Relaxed structures from a DFT study of the aqueous oxidation of the Ge-Ge bond of GeH2(GeH3)-GeH3 (a cluster model of germanium) by peracetic acid with HF; 3 further explicit waters, its parts already together, one-step oxidation

They can include metastable forms and fragments. Learned potentials proposed many of the starting structures.

The reactants' complex (2 C, 1 F, 3 Ge, 19 H and 6 O atoms, singlet), relaxed in B3LYP-D4 in a continuum of water:
31
pbc="F F F"
Ge -0.75 -3.154 -0.226
Ge -0.553 -1.82 -2.253
Ge -1.313 0.47 -1.92
O 1.957 2.369 1.357
O 2.101 2.318 -0.064
C 2.248 1.065 -0.544
C 2.518 1.095 -2.016
O 2.188 0.065 0.144
F -0.483 2.868 1.726
O -3.101 -0.374 1.344
O -1.162 0.815 2.686
O 1.068 -0.538 2.614
H 0.247 -2.687 0.85
H -0.496 -4.65 -0.51
H -2.176 -3.031 0.359
H 0.915 -1.831 -2.733
H -1.402 -2.472 -3.369
H -0.997 1.35 -3.148
H -0.652 1.103 -0.684
H -2.842 0.486 -1.704
H 0.969 2.596 1.467
H 2.291 2.074 -2.455
H 3.585 0.867 -2.168
H 1.925 0.306 -2.497
H -0.883 1.789 2.22
H -2.859 -1.277 1.077
H -3.303 0.08 0.509
H -0.326 0.243 2.668
H -1.873 0.357 2.141
H 1.637 -0.236 3.339
H 1.519 -0.244 1.79

The products' complex (2 C, 1 F, 3 Ge, 19 H and 6 O atoms, singlet), relaxed in B3LYP-D4 in a continuum of water:
31
pbc="F F F"
Ge -2.222 0.479 -0.108
Ge -0.413 1.785 -1.08
Ge -0.509 -1.059 -3.435
O 0.41 -0.099 -2.163
O 1.34 -1.373 0.096
C 0.519 -1.913 0.85
C -0.141 -3.215 0.509
O 0.181 -1.409 2.01
F -0.926 3.419 -0.199
O 1.24 0.831 2.674
O 3.226 0.543 0.775
O -0.346 3.068 2.409
H -3.559 0.988 -0.684
H -2.077 -1.019 -0.425
H -2.238 0.682 1.418
H 0.998 1.786 -0.489
H -0.563 2.336 -2.503
H -0.59 -2.503 -2.927
H -1.877 -0.373 -3.531
H 0.307 -0.923 -4.729
H 0.784 -0.675 -1.459
H -0.233 -3.314 -0.58
H 0.509 -4.028 0.877
H -1.12 -3.308 0.995
H -0.594 3.243 1.472
H 2.003 0.934 2.059
H 0.625 -0.5 2.22
H 3.208 1.229 0.091
H 2.586 -0.137 0.463
H 0.661 1.621 2.532
H -1.188 2.904 2.86

A reactant or product on its own (2 C, 1 F, 11 H and 6 O atoms, singlet), relaxed in B3LYP-D4 in a continuum of water:
20
pbc="F F F"
C -2.814 1.925 -0.194
C -1.415 1.528 0.164
O -1.03 1.207 1.27
O -0.612 1.59 -0.922
O 0.762 1.334 -0.623
F -0.435 -2.492 0.164
O 2.975 -0.851 0.642
O 0.527 -1.036 1.806
O 1.207 -1.109 -1.533
H -3.028 2.888 0.297
H -3.506 1.173 0.212
H -2.95 2.029 -1.277
H 0.895 0.418 -1.021
H 1.465 -0.932 1.491
H 2.596 -1.026 -0.245
H 3.556 -1.605 0.824
H 0.098 -0.164 1.653
H -0.039 -1.875 0.906
H 0.556 -1.72 -1.125
H 1.193 -1.282 -2.487
